Relaxed structures: MoTeSe on GaSe

In the stack, the two sheets are strained by up to about 3% to share a cell.

The stack (Ga14Mo9Se23Te9), relaxed in r2SCAN+rVV10:
55
Lattice="10.0992 0 0 -5.0496 8.7461 0 0 0 25.7626" pbc="T T F"
Se 4.327 0.832 7.028
Se 0.722 2.082 7.032
Se 7.215 3.331 7.027
Se 3.607 4.583 7.026
Se 0.001 5.831 7.03
Se -3.606 7.08 7.03
Se 2.885 8.33 7.031
Ga 6.49 1.252 8.163
Ga 2.889 2.501 8.162
Ga -0.721 3.748 8.164
Ga 5.771 4.995 8.162
Ga 2.166 6.247 8.165
Ga -1.444 7.497 8.165
Ga -5.05 8.745 8.165
Ga 6.487 1.251 10.597
Ga 2.892 2.503 10.596
Ga -0.722 3.752 10.598
Ga 5.772 4.995 10.595
Ga 2.165 6.246 10.6
Ga -1.442 7.496 10.601
Ga 5.048 8.743 10.597
Se 4.327 0.831 11.737
Se 0.728 2.081 11.716
Se 7.215 3.337 11.734
Se 3.61 4.581 11.738
Se 0.004 5.832 11.74
Se -3.612 7.073 11.729
Se 2.879 8.335 11.726
Se 0.303 2.113 15.299
Se 3.672 2.119 15.28
Se 7.042 2.105 15.283
Se -1.378 5.027 15.278
Se 1.989 5.03 15.277
Se 5.363 5.03 15.275
Se 0.312 7.943 15.275
Se 3.685 7.94 15.291
Se -3.052 7.953 15.287
Mo 0.312 0.169 16.917
Mo 3.68 0.174 16.908
Mo 7.044 0.165 16.909
Mo -1.379 3.086 16.912
Mo 1.992 3.088 16.911
Mo 5.359 3.086 16.905
Mo -3.056 6.003 16.906
Mo 0.307 6 16.905
Mo 3.677 5.996 16.907
Te 0.309 2.115 18.788
Te 3.677 2.115 18.783
Te 7.039 2.111 18.784
Te -1.375 5.031 18.783
Te 1.991 5.03 18.783
Te 5.36 5.028 18.781
Te -3.053 7.944 18.786
Te 0.31 7.943 18.783
Te 3.676 7.94 18.786
